Relaxed structures: P4/mmm MnAl(001) on Cmc21 SrBi2Ta2O9(100)

4 cells of MnAl(001) on 1 of SrBi2Ta2O9(100), with [010] along [001]; the film is strained by −0.9% and −1.1% in the plane and +1.1% along its normal. The learned potential PET-MAD placed the film on the substrate, for up to three pairs of terminations. DFT then relaxed up to 6 Å on each side of the interface, with the rest of the substrate held and the rest of the film rigid, and the same atoms of each slab alone.

The interface (16 Al, 8 Bi, 16 Mn, 36 O, 4 Sr and 8 Ta atoms), relaxed in r2SCAN+rVV10:
88
Lattice="5.518 0 0 0 5.5331 0 0 0 51.84" pbc="T T F"
O 1.393 0.342 6.525
O 4.155 5.213 6.525
Bi 5.297 0.95 7.634
Bi 2.537 4.596 7.622
O 2.872 0.779 8.935
O 0.115 4.758 8.935
Ta 2.834 1.353 10.736
O 4.294 2.709 10.675
O 1.533 2.82 10.681
Ta 0.074 4.178 10.735
O 1.445 0.042 11.195
O 4.205 5.49 11.196
Sr 0.034 1.392 12.812
O 2.891 1.611 12.812
O 0.132 3.922 12.812
Sr 2.792 4.141 12.812
O 1.41 0.084 14.525
O 4.169 5.449 14.525
Ta 2.833 1.373 14.914
O 4.364 2.648 14.914
O 1.605 2.885 14.914
Ta 0.073 4.16 14.914
O 2.911 1.032 16.762
O 0.152 4.501 16.762
Bi 5.305 1.216 17.757
Bi 2.546 4.317 17.757
O 1.296 0.055 19.034
O 4.055 2.712 18.968
O 1.296 2.821 18.968
O 4.055 5.478 19.034
Bi 2.546 1.55 20.245
Bi 5.305 3.983 20.245
O 0.152 1.734 21.24
O 2.911 3.799 21.24
O 1.605 0.118 23.089
Ta 0.073 1.393 23.088
Ta 2.833 4.14 23.088
O 4.364 5.415 23.089
O 4.169 2.682 23.477
O 1.41 2.851 23.477
O 0.132 1.156 25.19
Sr 2.792 1.375 25.19
Sr 0.034 4.158 25.19
O 2.891 4.378 25.19
O 4.199 2.71 26.832
O 1.418 2.816 26.928
O 4.329 5.447 27.223
O 1.541 0.063 27.317
Ta 0.052 1.373 27.277
Ta 2.822 4.119 27.277
O 5.451 1.788 29.148
O 3.102 3.818 29.093
Bi 5.206 3.756 29.884
Bi 2.547 0.69 30.915
O 1.161 3.376 31.637
O 4.031 3.367 31.627
Mn 1.215 2.042 32.924
Mn 3.953 2.017 32.928
Mn 1.23 4.746 32.895
Mn 3.939 4.748 32.912
Al 2.583 0.617 34.748
Al 5.343 0.613 34.712
Al 2.583 3.387 34.791
Al 5.343 3.39 34.791
Mn 1.203 1.998 36.553
Mn 3.964 1.999 36.554
Mn 1.203 4.77 36.559
Mn 3.964 4.769 36.558
Al 2.583 0.616 38.346
Al 5.342 0.616 38.346
Al 2.583 3.383 38.346
Al 5.342 3.383 38.346
Mn 1.203 2 40.125
Mn 3.962 2 40.125
Mn 1.203 4.766 40.125
Mn 3.962 4.766 40.125
Al 2.583 0.616 41.904
Al 5.342 0.616 41.904
Al 2.583 3.383 41.904
Al 5.342 3.383 41.904
Mn 1.203 2 43.683
Mn 3.962 2 43.683
Mn 1.203 4.766 43.683
Mn 3.962 4.766 43.683
Al 2.583 0.616 45.463
Al 5.342 0.616 45.463
Al 2.583 3.383 45.463
Al 5.342 3.383 45.463

The strained slab of P4/mmm MnAl(001) alone (16 Al and 16 Mn atoms), relaxed in r2SCAN+rVV10:
32
Lattice="5.518 0 0 0 5.5331 0 0 0 25.6" pbc="T T F"
Mn 1.209 1.902 6.572
Mn 3.968 1.902 6.572
Mn 1.209 4.669 6.572
Mn 3.968 4.669 6.572
Al 2.589 0.519 8.352
Al 5.348 0.519 8.352
Al 2.589 3.285 8.352
Al 5.348 3.285 8.352
Mn 1.209 1.902 10.131
Mn 3.968 1.902 10.131
Mn 1.209 4.669 10.131
Mn 3.968 4.669 10.131
Al 2.589 0.519 11.91
Al 5.348 0.519 11.91
Al 2.589 3.285 11.91
Al 5.348 3.285 11.91
Mn 1.209 1.902 13.69
Mn 3.968 1.902 13.69
Mn 1.209 4.669 13.69
Mn 3.968 4.669 13.69
Al 2.589 0.519 15.469
Al 5.348 0.519 15.469
Al 2.589 3.285 15.469
Al 5.348 3.285 15.469
Mn 1.209 1.902 17.248
Mn 3.968 1.902 17.248
Mn 1.209 4.669 17.248
Mn 3.968 4.669 17.248
Al 2.589 0.519 19.027
Al 5.348 0.519 19.027
Al 2.589 3.285 19.027
Al 5.348 3.285 19.027

The interface (16 Al, 8 Bi, 16 Mn, 36 O, 4 Sr and 8 Ta atoms), relaxed in r2SCAN+rVV10:
88
Lattice="5.518 0 0 0 5.5331 0 0 0 51.84" pbc="T T F"
O 1.393 0.342 6.598
O 4.155 5.213 6.597
Bi 5.297 0.95 7.707
Bi 2.537 4.596 7.695
O 2.872 0.779 9.008
O 0.115 4.758 9.008
O 4.294 2.709 10.747
Ta 2.834 1.353 10.809
O 1.533 2.82 10.753
Ta 0.074 4.178 10.808
O 1.445 0.042 11.268
O 4.205 5.49 11.269
Sr 0.034 1.392 12.885
O 2.891 1.611 12.885
O 0.132 3.922 12.885
Sr 2.792 4.141 12.885
O 1.41 0.084 14.598
O 4.169 5.449 14.598
Ta 2.833 1.373 14.987
O 4.364 2.648 14.986
O 1.605 2.885 14.986
Ta 0.073 4.16 14.987
O 2.911 1.032 16.835
O 0.152 4.501 16.835
Bi 5.305 1.216 17.83
Bi 2.546 4.317 17.83
O 4.055 2.712 19.041
O 1.296 2.821 19.041
O 1.296 0.055 19.106
O 4.055 5.478 19.106
Bi 2.546 1.55 20.318
Bi 5.305 3.983 20.318
O 0.152 1.734 21.312
O 2.911 3.799 21.312
O 1.605 0.118 23.161
Ta 0.073 1.393 23.161
Ta 2.833 4.14 23.161
O 4.364 5.415 23.161
O 4.169 2.682 23.55
O 1.41 2.851 23.55
O 0.132 1.156 25.262
Sr 2.792 1.375 25.262
Sr 0.034 4.158 25.262
O 2.891 4.378 25.262
O 4.178 2.717 27.098
O 1.42 2.815 27.098
O 1.544 0.064 27.162
O 4.304 5.468 27.163
Ta 0.049 1.36 27.356
Ta 2.808 4.174 27.356
O 0.188 1.093 29.24
O 2.947 4.44 29.24
Bi 2.323 1.181 30.179
Bi 5.083 4.351 30.18
O 1.117 2.773 31.492
O 3.876 2.759 31.492
Al 5.242 2.631 32.694
Al 2.483 2.902 32.694
Al 2.338 0.077 32.898
Al 5.098 5.456 32.898
Mn 0.991 1.411 34.589
Mn 3.756 1.417 34.575
Mn 0.997 4.116 34.575
Mn 3.75 4.122 34.589
Al 2.375 0.002 36.323
Al 2.376 2.768 36.341
Al 5.135 2.766 36.341
Al 5.134 5.531 36.323
Mn 0.998 1.383 38.107
Mn 3.757 1.383 38.107
Mn 0.998 4.15 38.107
Mn 3.757 4.15 38.107
Al 2.377 0 39.886
Al 5.136 0 39.886
Al 2.377 2.767 39.886
Al 5.136 2.767 39.886
Mn 0.998 1.383 41.666
Mn 3.757 1.383 41.666
Mn 0.998 4.15 41.666
Mn 3.757 4.15 41.666
Al 2.377 0 43.445
Al 5.136 0 43.445
Al 2.377 2.767 43.445
Al 5.136 2.767 43.445
Mn 0.998 1.383 45.224
Mn 3.757 1.383 45.224
Mn 0.998 4.15 45.224
Mn 3.757 4.15 45.224

The strained slab of P4/mmm MnAl(001) alone (16 Al and 16 Mn atoms), relaxed in r2SCAN+rVV10:
32
Lattice="5.518 0 0 0 5.5331 0 0 0 25.6" pbc="T T F"
Al 2.489 2.762 6.602
Al 5.248 2.762 6.602
Al 2.489 5.529 6.602
Al 5.248 5.529 6.602
Mn 1.11 1.379 8.336
Mn 3.869 1.379 8.336
Mn 1.11 4.146 8.336
Mn 3.869 4.146 8.336
Al 2.489 2.762 10.136
Al 5.248 2.762 10.136
Al 2.489 5.529 10.136
Al 5.248 5.529 10.136
Mn 1.11 1.379 11.91
Mn 3.869 1.379 11.91
Mn 1.11 4.146 11.91
Mn 3.869 4.146 11.91
Al 2.489 2.762 13.69
Al 5.248 2.762 13.69
Al 2.489 5.529 13.69
Al 5.248 5.529 13.69
Mn 1.11 1.379 15.469
Mn 3.869 1.379 15.469
Mn 1.11 4.146 15.469
Mn 3.869 4.146 15.469
Al 2.489 2.762 17.248
Al 5.248 2.762 17.248
Al 2.489 5.529 17.248
Al 5.248 5.529 17.248
Mn 1.11 1.379 19.027
Mn 3.869 1.379 19.027
Mn 1.11 4.146 19.027
Mn 3.869 4.146 19.027
